Relaxed surfaces of ZnGeO3 (R-3)

Miller indices refer to the conventional cell with roughly a = 5.0 Å, c = 14.1 Å. A slab's termination, or an adsorbate's site, needn't be the most stable one. Unless it was free, the lattice is the bulk crystal's, which may come from another functional.

A (0001) slab with H added as an adsorbate (12 Ge, 1 H, 36 O and 12 Zn atoms), relaxed in r2SCAN with the first 30 atoms held:
61
Lattice="0 8.6017 0 -7.4493 4.3009 0 0 0 22.2294" pbc="T T F"
Zn 0 0 6.205
Zn -2.483 4.301 6.205
Zn -4.966 8.602 6.205
O -1.577 2.681 6.482
O -4.339 4.326 6.482
O -6.499 5.895 6.482
O -1.533 5.895 6.482
O -4.06 6.982 6.482
O -6.822 8.627 6.482
O -1.856 8.627 6.482
O -4.016 10.196 6.482
O -6.543 11.283 6.482
Ge -4.966 2.867 7.438
Ge 0 2.867 7.438
Ge -2.483 7.168 7.438
Ge -2.483 1.434 7.597
Ge -4.966 5.734 7.597
Ge 0 5.734 7.597
O -0.868 1.597 8.592
O -3.432 2.751 8.592
O -5.633 4.254 8.592
O -0.666 4.254 8.592
O -3.351 5.898 8.592
O -5.915 7.052 8.592
O -0.949 7.052 8.592
O -3.149 8.555 8.592
O -5.834 10.199 8.592
Zn 0 0 9.425
Zn -2.483 4.301 9.425
Zn -4.966 8.602 9.425
Zn -0.025 2.87 10.297
Zn -2.481 7.168 10.285
Zn -4.99 11.459 10.336
O -4.052 4.425 11.142
O -4.314 7.244 11.118
O -1.569 8.734 11.142
O -4.126 9.861 11.132
O -1.834 2.921 11.154
O -6.588 5.548 11.189
O -1.645 5.578 11.161
O -6.541 8.712 11.164
O -6.806 11.535 11.178
Ge -4.943 5.782 12.06
Ge -2.529 10.049 12.144
Ge -0.029 5.739 12.171
Ge -2.527 4.298 12.313
Ge -5.003 8.625 12.303
Ge -0.077 8.586 12.279
O -3.154 2.835 13.242
O -3.484 5.587 13.25
O -5.624 7.11 13.241
O -0.952 1.269 13.271
O -5.866 4.401 13.349
O -0.961 4.51 13.287
O -0.672 7.155 13.275
O -3.425 8.792 13.265
O -5.946 9.873 13.264
Zn -0.044 2.905 13.507
Zn -2.525 7.171 13.584
Zn -4.883 11.26 14.093
H -6.008 4.887 14.177

A (0001) slab with H added as an adsorbate (12 Ge, 1 H, 36 O and 12 Zn atoms, net moment 1 μB), relaxed in r2SCAN with the first 30 atoms held:
61
Lattice="0 8.6017 0 -7.4493 4.3009 0 0 0 22.2294" pbc="T T F"
Zn 0 0 6.205
Zn -2.483 4.301 6.205
Zn -4.966 8.602 6.205
O -1.577 2.681 6.482
O -4.339 4.326 6.482
O -6.499 5.895 6.482
O -1.533 5.895 6.482
O -4.06 6.982 6.482
O -6.822 8.627 6.482
O -1.856 8.627 6.482
O -4.016 10.196 6.482
O -6.543 11.283 6.482
Ge -4.966 2.867 7.438
Ge 0 2.867 7.438
Ge -2.483 7.168 7.438
Ge -2.483 1.434 7.597
Ge -4.966 5.734 7.597
Ge 0 5.734 7.597
O -0.868 1.597 8.592
O -3.432 2.751 8.592
O -5.633 4.254 8.592
O -0.666 4.254 8.592
O -3.351 5.898 8.592
O -5.915 7.052 8.592
O -0.949 7.052 8.592
O -3.149 8.555 8.592
O -5.834 10.199 8.592
Zn 0 0 9.425
Zn -2.483 4.301 9.425
Zn -4.966 8.602 9.425
Zn -0.024 2.871 10.296
Zn -2.484 7.165 10.29
Zn -4.99 11.461 10.356
O -1.834 2.923 11.138
O -4.048 4.434 11.123
O -4.318 7.239 11.114
O -6.544 8.713 11.149
O -1.572 8.735 11.135
O -4.123 9.85 11.105
O -6.592 5.552 11.166
O -1.644 5.579 11.159
O -6.819 11.538 11.152
Ge -4.953 5.773 12.06
Ge -2.534 10.054 12.132
Ge -0.021 5.743 12.167
Ge -2.533 4.293 12.309
Ge -5.006 8.628 12.291
Ge -0.071 8.589 12.268
O -3.173 2.828 13.209
O -3.486 5.587 13.24
O -5.628 7.114 13.228
O -3.425 8.791 13.25
O -5.932 9.889 13.232
O -0.953 1.271 13.255
O -5.86 4.41 13.282
O -0.961 4.51 13.277
O -0.668 7.159 13.263
Zn -0.046 2.905 13.489
Zn -2.522 7.169 13.546
H -5.975 4.827 14.148
Zn -4.832 11.174 14.279

A (0001) slab (12 Ge, 36 O and 12 Zn atoms), relaxed in r2SCAN with the first 30 atoms held:
60
Lattice="0 8.6017 0 -7.4493 4.3009 0 0 0 22.2294" pbc="T T F"
Zn 0 0 6.205
Zn -2.483 4.301 6.205
Zn -4.966 8.602 6.205
O -1.577 2.681 6.482
O -4.339 4.326 6.482
O -6.499 5.895 6.482
O -1.533 5.895 6.482
O -4.06 6.982 6.482
O -6.822 8.627 6.482
O -1.856 8.627 6.482
O -4.016 10.196 6.482
O -6.543 11.283 6.482
Ge -4.966 2.867 7.438
Ge 0 2.867 7.438
Ge -2.483 7.168 7.438
Ge -2.483 1.434 7.597
Ge -4.966 5.734 7.597
Ge 0 5.734 7.597
O -0.868 1.597 8.592
O -3.432 2.751 8.592
O -5.633 4.254 8.592
O -0.666 4.254 8.592
O -3.351 5.898 8.592
O -5.915 7.052 8.592
O -0.949 7.052 8.592
O -3.149 8.555 8.592
O -5.834 10.199 8.592
Zn 0 0 9.425
Zn -2.483 4.301 9.425
Zn -4.966 8.602 9.425
Zn -7.435 7.133 10.309
Zn -2.47 7.133 10.308
Zn -4.952 11.434 10.304
O -1.796 2.87 11.145
O -3.997 4.377 11.137
O -6.565 5.532 11.141
O -1.599 5.531 11.141
O -4.28 7.171 11.145
O -6.479 8.679 11.134
O -1.512 8.679 11.134
O -4.082 9.833 11.141
O -6.761 11.473 11.147
Ge -4.946 5.692 12.136
Ge -7.428 9.992 12.137
Ge -2.464 9.993 12.137
Ge -2.462 4.255 12.294
Ge -4.945 8.557 12.293
Ge -7.429 12.858 12.293
O -5.852 4.445 13.25
O -0.884 4.442 13.248
O -3.367 8.742 13.247
O -0.931 1.226 13.251
O -3.092 2.797 13.251
O -3.414 5.526 13.252
O -5.575 7.099 13.251
O -0.608 7.099 13.252
O -5.897 9.827 13.252
Zn -7.43 7.12 13.526
Zn -2.464 7.12 13.525
Zn -4.949 11.425 13.518
